Relaxed crystal structures

MgTeO4 (Cmmm), relaxed in r2SCAN:
{"group": "Cmmm", "cell": {"a": 6.344, "b": 6.846, "c": 3.071}, "sites": [["Mg", "2a", 0, 0, 0], ["Te", "2c", 0.5, 0, 0.5], ["O", "4i", 0, 0.3139, 0], ["O", "4h", 0.2078, 0, 0.5]]}

AlAsO4 (Cmcm), relaxed in r2SCAN:
{"group": "Cmcm", "cell": {"a": 5.304, "b": 7.875, "c": 6.011}, "sites": [["Al", "4a", 0, 0, 0], ["As", "4c", 0, 0.3466, 0.25], ["O", "8f", 0, 0.2306, 0.0207], ["O", "8g", 0.2593, 0.4791, 0.25]]}
